Relaxed structures: R-3 ZnPtF6(01-12) on P42/mnm SnO2(100)

3 cells of ZnPtF6(01-12) on 5 of SnO2(100), with [2-1-10] along [010]; the film is strained by −0.8% and −2.7% in the plane and +0.8% along its normal. The learned potential PET-MAD placed the film on the substrate, for up to three pairs of terminations. DFT then relaxed up to 6 Å on each side of the interface, with the rest of the substrate held and the rest of the film rigid, and the same atoms of each slab alone.

The strained slab of R-3 ZnPtF6(01-12) alone (90 F, 15 Pt and 15 Zn atoms), relaxed in r2SCAN+rVV10:
120
Lattice="0 4.7519 0 -16.0241 0 0 0 0 32" pbc="T T F"
F -12.447 2.321 6.941
F -7.106 2.32 6.941
F -1.764 2.32 6.941
F -15.846 0.78 8.043
F -10.504 0.78 8.043
F -5.163 0.78 8.043
F -13.177 0.022 8.073
F -7.835 0.022 8.073
F -2.494 0.022 8.073
Pt -12.173 1.583 8.659
Pt -6.832 1.583 8.659
Pt -1.49 1.583 8.66
Zn -14.817 4.053 8.848
Zn -9.476 4.053 8.848
Zn -4.135 4.053 8.848
F -13.858 2.37 9.241
F -8.517 2.37 9.241
F -3.175 2.37 9.241
F -11.173 3.155 9.221
F -5.831 3.155 9.221
F -0.49 3.156 9.221
F -11.875 0.827 10.481
F -6.535 0.827 10.481
F -1.192 0.827 10.481
F -14.56 0.041 10.649
F -9.218 0.041 10.649
F -3.877 0.041 10.649
F -15.263 2.414 11.751
F -9.922 2.414 11.751
F -4.581 2.414 11.751
F -12.624 3.215 11.768
F -7.283 3.215 11.768
F -1.942 3.215 11.768
Zn -11.638 1.577 12.33
Zn -6.297 1.577 12.33
Zn -0.956 1.577 12.33
Pt -14.3 3.97 12.389
Pt -8.959 3.97 12.389
Pt -3.617 3.97 12.389
F -13.348 0.785 12.991
F -8.007 0.785 12.991
F -2.665 0.785 12.991
F -15.974 4.738 12.98
F -10.633 4.738 12.98
F -5.291 4.738 12.98
F -14.033 3.19 14.143
F -8.692 3.19 14.143
F -3.351 3.19 14.143
F -11.402 2.365 14.224
F -6.061 2.365 14.224
F -0.72 2.365 14.224
F -12.092 0.015 15.379
F -6.751 0.015 15.379
F -1.41 0.015 15.379
F -14.819 0.813 15.389
F -9.478 0.813 15.389
F -4.136 0.813 15.389
Pt -11.153 1.591 16.002
Pt -5.812 1.591 16.002
Pt -0.47 1.591 16.002
Zn -13.822 3.964 16.002
Zn -8.48 3.964 16.002
Zn -3.139 3.964 16.002
F -12.83 2.362 16.614
F -7.489 2.362 16.614
F -2.147 2.362 16.614
F -15.545 3.16 16.625
F -10.204 3.16 16.625
F -4.862 3.16 16.625
F -10.889 0.814 17.777
F -5.548 0.814 17.777
F -0.206 0.814 17.777
F -13.6 4.741 17.858
F -8.258 4.741 17.858
F -2.917 4.741 17.858
F -14.29 2.391 19.012
F -8.948 2.391 19.012
F -3.607 2.391 19.012
F -11.675 3.188 19.022
F -6.334 3.188 19.022
F -0.992 3.188 19.022
Pt -13.345 3.963 19.618
Pt -8.004 3.963 19.618
Pt -2.663 3.963 19.618
Zn -16.006 1.602 19.667
Zn -10.665 1.602 19.667
Zn -5.324 1.602 19.667
F -15.021 4.722 20.243
F -9.68 4.722 20.243
F -4.339 4.722 20.243
F -12.381 0.771 20.261
F -7.04 0.771 20.261
F -1.698 0.771 20.261
F -13.087 3.134 21.362
F -7.746 3.134 21.362
F -2.405 3.134 21.362
F -15.755 2.359 21.533
F -10.414 2.359 21.533
F -5.072 2.359 21.533
F -11.122 0.02 22.778
F -5.781 0.02 22.778
F -0.439 0.02 22.778
F -13.778 0.81 22.761
F -8.437 0.81 22.761
F -3.095 0.81 22.761
Zn -12.823 3.873 23.16
Zn -7.482 3.873 23.16
Zn -2.141 3.873 23.16
Pt -15.466 1.587 23.351
Pt -10.125 1.587 23.351
Pt -4.784 1.587 23.351
F -14.464 3.148 23.944
F -9.122 3.148 23.944
F -3.781 3.148 23.944
F -11.799 2.384 23.962
F -6.458 2.384 23.962
F -1.117 2.384 23.962
F -15.208 0.846 25.069
F -9.867 0.846 25.069
F -4.526 0.846 25.069
